Relaxed structures: amorphous SiO2/HfO2 with an oxide layer of 75% Nb and 25% Ra

Each slab has the added oxide between SiO2 below and HfO2 above. Learned potentials melted, quenched and relaxed it. DFT then relaxed only its middle, for up to 12 steps.

A slab (Hf24Nb6O113Ra2Si24), relaxed in r2SCAN:
169
Lattice="10.5 0 0 0 10.5 0 0 0 30" pbc="T T F"
O 2.502 4.258 5.194
O 5.231 5.897 5.416
O 10.445 3.09 5.613
Si 3.899 4.96 5.844
O 7.493 2.953 6.038
O 7.966 6.501 6.073
Si 1.437 3.488 6.207
O 4.702 3.563 6.172
Si 9.06 3.06 6.553
Si 6.396 6.218 6.56
O 0.376 6.528 6.586
O 3.147 6.063 6.817
O 2.119 2.193 6.872
Si 6.14 3.351 6.921
Si 9.309 6.097 6.956
O 9.16 4.525 7.198
O 5.918 7.503 7.416
O 6.425 4.864 7.498
Si 1.668 5.991 7.507
O 9.197 1.808 7.587
O 1.319 4.409 7.567
O 5.834 2.175 7.99
O 3.481 0.656 8.236
O 5.696 10.062 8.155
Si 2.323 1.757 8.424
O 9.209 6.753 8.404
Si 6.169 8.598 8.576
Si 5.029 0.92 8.655
O 7.749 8.847 8.767
O 0.892 1.212 8.945
O 1.892 6.64 8.986
Si 9.854 1.72 9.069
O 2.95 2.844 9.502
O 9.875 3.252 9.532
Si 8.799 7.845 9.498
O 5.564 8.257 10.023
O 8.956 0.837 10.157
O 5.044 1.392 10.229
O 10.136 8.394 10.219
O 2.737 8.861 10.302
Si 2.437 7.261 10.37
Si 3.699 2.149 10.787
O 3.771 6.422 10.78
O 8.255 7.055 10.862
Si 9.611 3.813 10.988
O 10.249 5.276 11.082
O 2.678 0.958 11.186
O 8.049 3.786 11.306
Si 5.799 8.84 11.528
O 7.242 9.607 11.544
Si 2.973 9.914 11.519
Si 8.499 0.186 11.601
O 5.939 5.098 11.615
Nb 9.999 6.992 11.737
O 1.441 7.112 11.655
O 10.399 2.869 12.015
Si 4.807 6.159 11.987
O 4.534 9.774 11.954
O 3.951 3.097 12.054
O 9.827 10.05 12.308
Si 7.062 4.311 12.457
O 5.552 7.526 12.482
O 7.972 1.253 12.679
O 1.916 9.656 12.719
O 3.934 5.484 13.208
O 6.391 3.114 13.307
O 1.897 3.82 13.444
Si 3.514 3.893 13.413
Si 0.537 10.28 13.381
Si 0.526 2.977 13.483
O 7.846 5.16 13.585
O 9.886 6.741 13.583
O 0.754 1.387 13.821
Si 7.036 1.748 13.895
O 5.837 0.771 14.341
O 10.114 3.818 14.526
Ra 2.192 7.43 14.552
O 0.335 9.463 14.706
O 4.035 3.453 14.851
Nb 9.082 5.444 15.043
O 7.988 1.982 15.201
O 3.629 9.628 15.158
Nb 4.652 0.386 15.827
O 7.735 6.627 15.803
O 10.449 6.339 16.1
Ra 0.643 0.752 16.544
O 3.329 1.521 16.614
O 8.482 4.259 16.683
Hf 4.043 3.455 16.887
O 5.882 2.246 16.961
O 5.504 4.863 17.02
Nb 7.698 2.467 17.057
O 1.715 8.393 17.052
O 5.578 10.081 17.202
O 2.503 4.675 17.292
Nb 6.705 6.206 17.331
Nb 0.22 7.595 17.564
O 9.469 8.935 17.551
O 8.671 1.06 17.791
O 5.675 7.571 17.79
O 0.235 5.912 18.908
O 7.797 5.972 18.89
O 3.623 3.175 19.023
O 7.709 3.197 19.049
Hf 5.569 9.407 19.054
O 0.6 0.404 19.225
O 0.335 3.275 19.166
Hf 2.002 4.451 19.186
O 3.753 8.368 19.313
O 7.465 8.535 19.304
O 0.622 8.404 19.398
Hf 8.912 9.951 19.368
Hf 9.177 4.552 19.504
O 4.098 0.357 19.635
O 6.939 0.405 19.737
Hf 2.257 9.765 19.828
O 2.321 5.994 20.478
O 5.676 6.03 20.637
Hf 0.433 1.848 20.728
Hf 7.455 2.041 20.724
Hf 3.808 2.051 20.703
Hf 7.39 7.13 20.744
Hf 0.398 7.087 20.826
Hf 4.052 7.094 20.834
O 9.178 0.823 20.865
O 9.165 5.936 21.005
O 2.117 3.292 21.143
O 2.148 0.764 21.171
O 5.632 2.815 21.204
O 9.171 3.317 21.201
O 5.653 8.531 21.207
O 9.222 8.515 21.17
O 2.147 8.456 21.343
O 0.411 2.075 22.883
O 3.908 2.075 22.883
O 7.41 2.078 22.882
O 0.412 7.326 22.885
O 3.91 7.326 22.886
O 7.413 7.327 22.885
O 0.417 4.603 23.08
O 3.915 4.602 23.079
O 7.416 4.604 23.077
O 0.415 9.851 23.079
O 3.914 9.851 23.079
O 7.415 9.853 23.076
Hf 2.165 3.487 23.369
Hf 5.665 3.489 23.367
Hf 9.165 3.489 23.367
Hf 2.164 8.738 23.371
Hf 5.664 8.739 23.368
Hf 9.164 8.739 23.369
Hf 0.415 0.824 24.467
Hf 3.915 0.825 24.467
Hf 7.416 0.825 24.465
Hf 0.417 6.074 24.469
Hf 3.917 6.072 24.469
Hf 7.417 6.074 24.468
O 2.161 2.117 24.842
O 5.662 2.119 24.838
O 9.162 2.119 24.838
O 2.162 7.367 24.844
O 5.663 7.368 24.841
O 9.165 7.368 24.842
O 2.168 4.926 24.894
O 5.668 4.927 24.893
O 9.166 4.927 24.893
O 2.166 10.176 24.893
O 5.667 10.177 24.892
O 9.165 10.177 24.893

A slab (Hf24Nb6O113Ra2Si24), relaxed in r2SCAN:
169
Lattice="10.5 0 0 0 10.5 0 0 0 30" pbc="T T F"
O 4.016 4.548 5.39
O 1.372 5.433 5.509
O 9.2 5.596 5.462
O 5.059 8.904 5.471
O 6.581 5.103 5.596
O 3.246 7.139 5.57
O 7.426 7.683 5.635
O 7.062 10.428 5.708
O 5.934 2.507 5.754
O 2.529 9.743 5.848
O 8.515 2.015 5.857
O 0.161 3.307 6.03
Si 2.9 5.617 5.977
Si 7.759 6.128 6.044
Si 5.436 4.038 6.062
Si 3.629 8.592 6.141
Si 6.535 8.962 6.137
O 0.315 0.647 6.16
Si 0.003 4.905 6.183
Si 7.073 1.446 6.288
Si 9.963 1.967 6.56
Si 1.467 10.311 6.933
O 2.956 5.472 7.603
O 5.168 4.098 7.677
O 7.894 6.068 7.655
O 0.84 8.974 7.652
O 10.377 5.223 7.782
O 3.792 8.636 7.777
O 6.391 8.9 7.776
O 7.075 1.338 7.906
O 2.117 0.875 8.007
O 5.305 6.587 8.136
O 9.82 1.981 8.18
Si 4.356 5.309 8.401
O 4.625 1.343 8.486
Si 5.158 8.145 8.519
Si 9.157 5.873 8.635
O 9.671 7.362 9.148
Si 0.077 8.734 9.095
Si 3.153 1.146 9.224
Si 6.108 1.545 9.153
O 9.684 10.113 9.379
Si 9.832 1.241 9.594
O 8.641 4.79 9.736
O 6.45 3.025 9.772
O 4.016 5.191 9.992
O 2.687 2.399 10.127
O 5.24 8.37 10.062
O 6.477 0.399 10.247
O 1.267 8.559 10.184
O 3.172 10.377 10.25
O 8.749 2.14 10.417
Si 7.876 3.51 10.41
O 0.565 1.3 10.67
Si 2.273 9.37 11.164
Si 1.672 2.385 11.526
O 1.079 3.912 11.484
Si 4.092 5.323 11.596
Si 4.946 8.219 11.615
Si 6.582 0.254 11.865
O 7.547 4.003 11.907
O 5.136 6.588 11.936
O 3.373 8.405 11.88
O 7.678 7.005 11.988
O 9.731 8.912 12.049
O 4.972 4.091 12.23
O 5.917 9.299 12.34
O 5.566 1.424 12.362
O 1.462 10.049 12.367
O 8.08 0.407 12.474
O 2.795 5.488 12.497
O 3.029 2.29 12.575
O 0.361 6.231 12.617
Nb 10.146 0.249 12.654
Si 1.279 4.89 12.772
Si 4.581 2.59 12.86
Nb 6.956 5.541 12.892
O 0.633 1.93 12.954
Nb 9.387 7.348 12.963
O 8.479 5.531 13.846
O 1.014 4.177 14.186
O 10.12 0.281 14.444
O 4.994 2.751 14.421
O 5.941 6.135 14.461
O 9.338 7.948 14.638
O 9.116 2.852 14.966
Nb 0.258 2.37 15.092
Ra 8.232 10.175 16.135
Ra 9.565 5.439 16.158
Nb 5.259 3.119 16.254
O 4.359 4.731 16.378
Nb 5.694 6.187 16.354
O 0.725 3.446 16.644
O 6.809 4.562 16.651
O 0.007 1.14 16.774
O 6.775 1.99 16.839
O 4.205 7.312 16.782
O 7.196 7.398 16.873
O 4.018 2.02 17.129
Hf 0.219 2.367 18.313
O 9.113 3.688 18.529
Hf 7.301 2.626 18.63
O 1.854 6.168 18.587
O 5.66 6.283 18.602
O 5.48 3.686 18.711
O 9.163 6.381 18.73
Hf 3.767 7.442 18.726
O 2.053 8.716 18.718
O 5.523 8.8 18.744
O 9.177 8.875 18.653
O 2.086 3.163 18.934
Hf 7.326 7.57 18.916
O 8.646 1.173 19.027
Hf 3.956 2.357 19.084
Hf 0.359 7.423 19.169
O 5.94 1.296 19.501
O 0.576 0.713 19.709
O 3.594 0.682 20.066
Hf 9.23 10.182 20.135
Hf 2.015 4.814 20.189
Hf 9.09 4.919 20.246
Hf 5.576 5.033 20.236
O 3.769 6.053 20.252
Hf 2.042 9.982 20.261
Hf 5.433 10.055 20.252
O 7.323 6.211 20.468
O 7.354 3.641 20.613
O 0.346 6.118 20.639
O 7.36 9.139 20.587
O 0.227 3.61 20.678
O 0.302 8.817 20.739
O 3.8 8.756 20.715
O 3.864 3.614 20.752
O 2.064 4.774 22.355
O 5.566 4.776 22.354
O 9.064 4.774 22.353
O 2.063 10.027 22.366
O 5.566 10.026 22.364
O 9.062 10.026 22.369
O 2.064 2.246 22.553
O 5.561 2.247 22.554
O 9.062 2.247 22.555
O 2.064 7.5 22.558
O 5.562 7.499 22.558
O 9.064 7.5 22.559
Hf 0.314 3.361 22.835
Hf 3.813 3.36 22.838
Hf 7.312 3.361 22.836
Hf 3.814 8.612 22.848
Hf 7.313 8.613 22.849
Hf 0.314 8.614 22.851
Hf 2.063 0.777 23.948
Hf 5.563 0.775 23.947
Hf 9.062 0.779 23.95
Hf 2.063 6.022 23.94
Hf 5.562 6.022 23.94
Hf 9.063 6.021 23.941
O 0.313 4.726 24.31
O 3.814 4.726 24.311
O 7.316 4.727 24.311
O 0.314 9.981 24.325
O 3.817 9.978 24.322
O 7.311 9.98 24.325
O 0.313 1.922 24.365
O 3.811 1.92 24.369
O 7.311 1.922 24.366
O 0.313 7.167 24.369
O 3.812 7.166 24.37
O 7.311 7.167 24.369

A slab (Hf24Nb6O113Ra2Si24), relaxed in r2SCAN:
169
Lattice="10.5 0 0 0 10.5 0 0 0 30" pbc="T T F"
O 6.726 3.791 5.237
O 4.233 2.712 5.307
O 1.91 1.123 5.696
O 9.252 4.657 5.733
Si 5.255 3.833 5.922
O 4.84 5.424 5.9
O 0.233 6.815 6.05
O 0.331 9.541 6.072
Si 3.357 1.663 6.223
Si 7.985 3.82 6.265
O 4.16 0.255 6.451
O 8.543 8.26 6.525
O 8.288 2.269 6.583
Si 10.364 5.351 6.688
Si 10.164 8.204 6.685
Si 1.011 0.326 6.798
O 1.026 4.237 6.831
O 6.202 9.382 6.924
O 4.175 7.852 7.057
Si 4.406 6.244 7.266
Si 4.647 9.438 7.304
O 10.489 1.35 7.503
O 2.946 2.609 7.504
O 5.408 3.419 7.518
Si 7.622 9.087 7.578
O 7.623 4.59 7.655
O 3.037 5.492 7.657
Si 8.918 1.454 7.821
Si 2.288 4.052 7.832
O 8.337 10.475 7.915
O 1.908 10.267 8.022
O 9.9 5.67 8.22
O 10.433 8.205 8.299
Si 6.268 4.406 8.508
O 5.475 5.844 8.475
O 4.267 9.809 8.845
O 7.386 8.302 8.963
O 8.599 2.178 9.219
Si 10.288 6.881 9.226
Si 2.787 10.225 9.34
O 1.835 4.017 9.384
O 6.721 3.846 9.938
O 1.223 6.543 9.917
O 2.861 1.179 10.044
O 9.125 7.069 10.368
Si 7.618 7.687 10.444
Si 8.034 3.018 10.478
Si 1.894 5.185 10.504
O 2.263 9.182 10.473
O 6.336 6.725 10.89
O 3.451 5.282 11.049
O 9.216 3.909 11.123
O 5.047 1.334 11.52
Si 3.436 1.434 11.525
O 4.602 8.843 11.514
O 7.486 2.145 11.732
O 1.045 4.822 11.814
O 7.259 8.667 11.755
Si 3.066 9.185 11.889
O 3.019 2.912 11.991
Si 5.797 7.855 11.993
Si 3.905 4.254 12.259
Si 6.037 2.224 12.436
O 5.441 3.759 12.419
Si 10.257 4.026 12.371
O 2.905 0.212 12.482
O 0.262 2.602 12.979
O 2.538 8.126 12.977
O 5.262 7.289 13.418
O 9.697 4.954 13.574
O 3.556 5.063 13.621
O 6.074 1.63 13.946
Nb 3.267 6.823 14.176
Nb 1.278 2.321 14.636
O 2.968 2.667 14.616
O 1.577 6.521 15.067
O 9.362 7.319 15.108
Nb 9.95 5.683 15.349
O 1.193 0.689 15.749
O 0.491 3.604 15.688
Nb 6.163 1.198 15.808
O 3.923 7.258 15.82
Ra 6.762 7.449 15.778
O 4.21 0.318 16.061
O 8.305 5.061 16.106
O 6.878 10.125 16.098
O 7.707 2.301 16.17
Nb 2.649 0.204 16.963
O 2.924 5.028 17.035
O 2.194 8.918 16.966
Hf 2.147 6.885 17.066
O 0.25 5.923 17.224
Hf 7.157 3.914 17.297
O 5.539 2.326 17.35
O 5.811 5.343 17.399
O 2.441 2.196 17.481
Ra 10.045 1.876 17.762
Si 2.612 3.727 17.86
O 8.741 4.147 18.697
O 3.751 0.18 18.828
O 1.32 4.013 18.909
O 3.776 7.266 18.853
O 1.147 10.448 18.913
O 3.829 3.737 19.007
O 1.179 7.285 19.047
O 8.914 10.38 18.998
O 9.109 7.26 19.139
O 6.296 7.41 19.119
O 6.228 0.19 19.2
Hf 10.268 5.565 19.218
Hf 5.091 1.917 19.337
O 6.376 3.686 19.307
Hf 5.083 5.636 19.251
Hf 5.007 9.016 19.477
Hf 10.227 8.981 19.516
Hf 2.296 0.303 20.538
Hf 7.724 0.224 20.586
O 8.742 2.164 20.587
Nb 7.79 3.728 20.635
Hf 2.461 7.213 20.619
Hf 7.679 7.25 20.636
O 3.589 1.946 20.72
Hf 2.396 3.678 20.697
O 3.55 5.5 20.75
O 3.551 9.005 20.821
O 8.81 5.371 20.861
O 0.988 5.513 21.007
O 6.285 5.578 20.998
O 8.829 8.967 21.035
O 1.127 2.02 21.059
O 6.303 1.991 21.073
O 1.029 9.01 21.089
O 6.289 8.995 21.082
O 2.189 0.253 22.721
O 7.438 0.258 22.719
O 2.193 3.762 22.723
O 7.443 3.764 22.723
O 2.19 7.252 22.724
O 7.442 7.254 22.724
O 4.91 0.25 22.917
O 10.162 0.256 22.911
O 4.915 3.754 22.923
O 10.164 3.756 22.917
O 4.913 7.252 22.924
O 10.163 7.255 22.921
Hf 0.776 2.006 23.203
Hf 6.024 2.002 23.205
Hf 0.779 5.505 23.207
Hf 6.029 5.504 23.211
Hf 0.775 9.005 23.204
Hf 6.024 9.002 23.207
Hf 3.438 0.248 24.308
Hf 8.69 0.254 24.303
Hf 3.44 3.752 24.31
Hf 8.691 3.754 24.307
Hf 3.439 7.25 24.312
Hf 8.691 7.255 24.31
O 2.142 2.006 24.677
O 4.583 1.997 24.73
O 7.394 2.008 24.676
O 9.835 2.002 24.728
O 2.146 5.505 24.685
O 4.588 5.5 24.736
O 7.397 5.507 24.686
O 9.838 5.503 24.73
O 2.142 9.002 24.68
O 4.584 9.002 24.735
O 7.394 9.009 24.678
O 9.835 9.008 24.729

A slab (Hf24Nb6O113Ra2Si24), relaxed in r2SCAN:
169
Lattice="10.5 0 0 0 10.5 0 0 0 30" pbc="T T F"
O 2.177 1.953 5.049
O 4.917 3.121 5.311
O 10.025 1.533 5.467
O 7.594 2.522 5.564
O 1.139 9.95 5.569
O 7.888 10.375 5.696
Si 1.027 1.058 5.827
Si 3.613 2.255 5.822
O 4.228 0.771 5.996
Si 8.544 1.323 6.112
Si 6.32 3.353 6.148
O 7.317 7.693 6.093
O 6.665 4.953 6.156
O 0.892 7.412 6.308
O 9.104 5.886 6.429
O 3.289 8.769 6.447
Si 1.653 8.799 6.616
O 0.946 4.78 6.65
Si 7.544 6.204 6.736
Si 7.343 9.203 6.696
Si 0.102 6.146 6.958
Si 4.272 9.977 6.966
O 3.107 3.1 7.122
O 5.803 9.532 7.088
O 1.308 1.248 7.433
O 6.145 2.661 7.627
Si 2.081 4.221 7.657
O 8.712 1.345 7.756
O 3.034 5.487 8.013
O 8.376 9.32 7.976
O 1.35 9.315 8.158
O 7.179 6.339 8.315
O 3.615 0.023 8.351
Si 2.012 0.276 8.544
O 10.498 6.438 8.537
Si 8.544 0.18 8.88
O 1.431 3.835 9.137
O 5.328 4.499 9.093
Si 5.995 3.042 9.177
Si 4.051 5.425 9.281
O 4.702 6.866 9.474
Si 6.322 7.052 9.526
O 6.307 8.65 9.53
O 7.157 0.524 9.65
O 7.491 3.189 9.743
O 1.719 0.855 9.978
O 4.991 2.151 10.069
Si 10.168 6.376 10.1
O 9.576 10.288 10.091
O 9.177 5.129 10.288
Si 1.742 4.489 10.607
O 3.306 4.901 10.633
Si 6.553 9.832 10.573
O 9.654 7.742 10.752
Si 8.379 3.869 10.88
O 1.03 5.937 10.873
O 6.925 6.604 10.941
Si 9.26 9.206 11.313
O 9.423 2.774 11.444
O 5.282 10.379 11.375
Si 2.03 0.358 11.502
Si 4.775 1.429 11.507
O 7.67 9.315 11.61
O 2.189 9.334 11.733
O 1.353 3.566 11.87
O 3.247 1.34 11.966
O 7.423 4.366 12.064
O 0.719 1.011 12.296
Si 0.209 2.559 12.4
Si 6.853 5.877 12.385
O 5.596 2.227 12.629
O 9.878 9.465 12.789
O 5.373 5.855 12.999
Ra 3.083 7.353 13.058
O 7.694 6.407 13.677
O 8.071 1.145 13.815
O 10.314 2.458 13.961
Nb 9.937 0.366 14.099
Nb 6.693 2.3 14.188
O 2.098 5.31 14.518
O 7.456 3.86 14.711
Hf 6.25 5.698 15.042
O 4.933 4.129 15.132
O 0.775 10.419 15.175
Ra 9.871 5.085 15.368
O 5.863 1.467 15.601
O 4.721 6.964 15.618
O 8.84 9.934 15.581
Nb 3.172 4.427 15.671
O 0.194 7.711 15.745
O 2.425 2.745 15.913
O 2.795 8.92 16.073
O 6.244 9.016 16.169
O 7.41 5.78 16.616
Nb 4.492 8.501 16.773
Nb 0.936 8.894 16.808
Nb 7.933 9.249 17.041
O 3.13 5.292 17.333
Hf 5.74 1.792 17.57
O 0.281 3.404 17.551
O 6.958 3.273 17.739
O 4.412 0.05 17.765
Hf 1.887 2.299 17.801
O 7.306 0.281 17.948
O 1.085 0.381 17.858
O 4.039 2.801 18.096
O 9.627 8.957 18.085
O 1.556 7.793 18.221
O 9.43 5.95 18.413
O 4.503 7.809 18.444
O 7.35 7.845 18.424
Hf 7.535 4.994 18.477
Hf 3.881 4.634 19.076
O 5.694 5.519 19.067
Hf 0.061 4.486 19.244
O 2.022 3.947 19.361
Hf 4.011 0.312 19.723
O 8.883 3.659 19.724
Hf 0.558 0.098 19.839
O 2.191 1.537 19.809
O 5.765 1.59 19.776
O 9.226 0.88 19.949
Hf 9.18 7.557 19.875
Hf 7.342 0.136 20.023
Hf 5.987 7.549 19.984
Hf 2.037 7.632 20.178
O 2.6 9.499 20.182
O 5.452 9.502 20.194
O 7.622 6.17 20.45
O 3.637 6.271 20.445
O 0.446 6.192 20.46
O 0.232 8.737 20.514
O 7.766 8.798 20.654
O 3.994 3.722 21.167
O 0.407 3.661 21.341
O 7.332 3.657 21.56
O 0.561 1.153 21.654
O 3.934 1.225 21.669
O 7.363 1.227 21.706
Hf 9.09 2.712 21.709
Hf 2.171 2.617 21.759
Hf 5.656 2.665 21.893
O 5.654 7.113 22.246
O 9.166 7.11 22.25
O 2.152 7.114 22.251
Hf 0.424 5.577 22.45
Hf 3.924 5.58 22.448
Hf 7.429 5.578 22.448
O 2.173 4.591 22.947
O 5.674 4.594 22.945
O 2.157 9.685 22.928
O 5.662 9.686 22.916
O 9.157 9.681 22.931
O 9.173 4.587 22.955
Hf 0.403 0.283 23.475
Hf 3.904 0.286 23.465
Hf 7.405 0.285 23.477
O 2.163 1.621 23.63
O 5.661 1.621 23.632
O 9.164 1.617 23.648
Hf 2.16 8.017 24.057
Hf 5.661 8.022 24.051
Hf 9.163 8.013 24.058
O 0.414 6.762 24.195
O 3.913 6.766 24.189
O 7.414 6.768 24.186
O 0.409 9.203 24.776
O 3.916 9.208 24.768
O 7.403 9.206 24.777

A slab (Hf24Nb6O113Ra2Si24), relaxed in r2SCAN:
169
Lattice="10.5 0 0 0 10.5 0 0 0 30" pbc="T T F"
O 7.251 0.693 5.299
O 0.292 7.362 5.33
O 4.544 0.043 5.383
O 9.718 9.804 5.415
O 3.735 7.748 5.524
O 1.915 9.595 5.455
O 0.119 4.393 5.748
O 5.562 2.706 5.773
Si 5.759 1.071 5.936
Si 0.486 8.895 5.899
Si 3.477 9.357 5.905
Si 8.717 0.44 6.031
O 9.642 1.796 6.029
O 4.323 5.068 6.029
Si 0.344 5.976 6.226
Si 3.5 6.407 6.486
Si 5.507 4.121 6.645
Si 10.071 3.192 6.742
O 1.92 6.02 6.704
O 6.832 5.11 6.776
O 9.479 6.137 7.156
O 5.866 0.78 7.532
O 8.721 3.647 7.507
O 0.529 8.757 7.534
O 3.595 9.379 7.533
O 8.28 10.356 7.502
Si 8.234 5.179 7.644
O 4.152 6.838 7.913
O 6.113 8.684 7.919
O 0.654 3.058 7.958
O 5.189 3.599 8.153
Si 6.819 10.139 8.186
Si 4.563 8.34 8.337
O 0.574 0.648 8.53
Si 0.458 9.596 8.906
Si 1.212 2.108 9.083
O 2.838 2.398 9.147
O 7.853 5.675 9.09
Si 4.213 3.285 9.443
O 9.932 8.454 9.616
O 4.199 8.654 9.849
O 7.001 10.198 9.799
O 3.941 4.78 10.058
O 0.168 5.628 10.055
O 1.469 9.712 10.234
O 0.423 2.748 10.359
Si 10.2 7.152 10.585
O 4.978 2.559 10.713
Si 7.909 5.567 10.69
Si 10.413 4.217 10.902
O 8.774 4.229 11.108
O 6.367 5.666 11.081
Si 4.779 5.46 11.29
O 8.744 6.84 11.265
Si 4.287 8.341 11.422
Si 6.883 9.796 11.37
O 0.878 7.577 11.615
O 4.007 6.792 11.691
O 5.867 8.564 11.736
Si 1.46 9.099 11.754
O 6.054 0.474 12.101
O 8.304 9.66 12.118
O 3.056 9.109 12.183
Si 4.565 2.919 12.274
O 0.744 4.313 12.275
O 2.967 2.64 12.371
O 4.749 4.488 12.553
O 0.493 9.779 12.885
Si 1.824 3.502 13.165
O 5.492 2.377 13.505
Si 6.168 0.911 13.639
Nb 9.237 10.069 13.83
O 7.697 0.815 14.143
O 1.104 2.432 14.105
O 2.52 4.665 14.058
O 5.216 0.138 14.721
O 8.842 8.637 14.948
O 10.15 0.576 15.108
O 4.646 5.986 15.31
O 9.19 3.391 15.496
Nb 0.152 2.481 15.798
Nb 3.06 4.628 15.874
O 4.175 3.32 16.193
O 3.897 8.654 16.279
O 1.423 3.844 16.412
Ra 1.281 9.016 16.411
Ra 6.819 3.572 16.481
Nb 4.923 10.34 16.561
Nb 4.878 7.076 16.74
O 6.348 8.664 16.695
Nb 8.308 8.213 16.925
O 3.26 0.592 17.086
O 9.572 6.822 17.109
O 3.08 6.127 17.24
O 6.234 0.921 17.279
O 6.49 6.186 17.294
O 9.338 9.573 17.424
O 0.081 1.719 17.551
O 8.013 2.238 18.929
O 4.654 7.402 18.874
O 1.2 7.556 18.902
O 8.004 7.615 18.916
O 4.708 10.057 18.96
Hf 9.698 0.87 19.108
O 4.657 2.129 19.114
O 1.067 5.024 19.085
O 8.165 5.008 19.082
Hf 9.896 6.306 19.128
O 1.165 10.348 19.075
Hf 3.036 0.834 19.155
O 4.665 4.927 19.153
Hf 2.838 6.216 19.331
O 7.991 10.252 19.279
Hf 6.375 1.019 19.418
Hf 6.404 6.188 19.394
O 2.552 2.458 20.287
O 10.023 2.421 20.424
Hf 8.157 3.577 20.527
Hf 1.124 8.88 20.522
Hf 4.597 3.543 20.56
Hf 1.047 3.732 20.63
O 9.872 7.673 20.643
Hf 4.649 8.783 20.572
Hf 8.114 8.823 20.628
O 6.364 7.648 20.833
O 2.897 7.68 20.765
O 6.402 2.462 20.872
O 2.861 4.933 21.03
O 6.41 4.924 21.031
O 9.83 4.958 21.04
O 2.972 10.22 20.954
O 9.891 10.178 20.993
O 6.261 10.193 21.072
O 1.12 3.792 22.697
O 4.619 3.79 22.695
O 8.117 3.792 22.698
O 1.121 9.042 22.694
O 4.618 9.039 22.696
O 8.117 9.042 22.693
O 1.12 1.069 22.89
O 4.618 1.065 22.89
O 8.118 1.068 22.889
O 1.118 6.317 22.888
O 4.618 6.314 22.89
O 8.118 6.316 22.889
Hf 2.867 5.201 23.178
Hf 6.367 5.201 23.181
Hf 9.867 5.202 23.181
Hf 2.868 10.451 23.181
Hf 6.368 10.451 23.18
Hf 9.868 10.454 23.177
Hf 1.12 2.537 24.281
Hf 4.619 2.536 24.279
Hf 8.119 2.537 24.28
Hf 1.119 7.787 24.277
Hf 4.619 7.785 24.279
Hf 8.119 7.787 24.277
O 9.867 9.08 24.646
O 2.869 1.387 24.707
O 6.369 1.387 24.706
O 9.868 1.389 24.705
O 2.869 3.828 24.652
O 6.366 3.828 24.653
O 9.868 3.83 24.654
O 2.867 6.636 24.703
O 6.368 6.637 24.706
O 9.868 6.64 24.705
O 2.868 9.078 24.653
O 6.369 9.078 24.652
